Relaxed crystal structures

CoGe (P6/mmm), relaxed in PBEsol:
{"group": "P6/mmm", "cell": {"a": 4.916, "c": 3.827}, "sites": [["Co", "3f", 0.5, 0, 0], ["Ge", "1a", 0, 0, 0], ["Ge", "2d", "1/3", "2/3", 0.5]]}

NiGe (P-62m), relaxed in r2SCAN:
{"group": "P-62m", "cell": {"a": 4.962, "c": 3.917}, "sites": [["Ni", "3f", 0.4895, 0, 0], ["Ge", "1a", 0, 0, 0], ["Ge", "2d", "1/3", "2/3", 0.5]]}
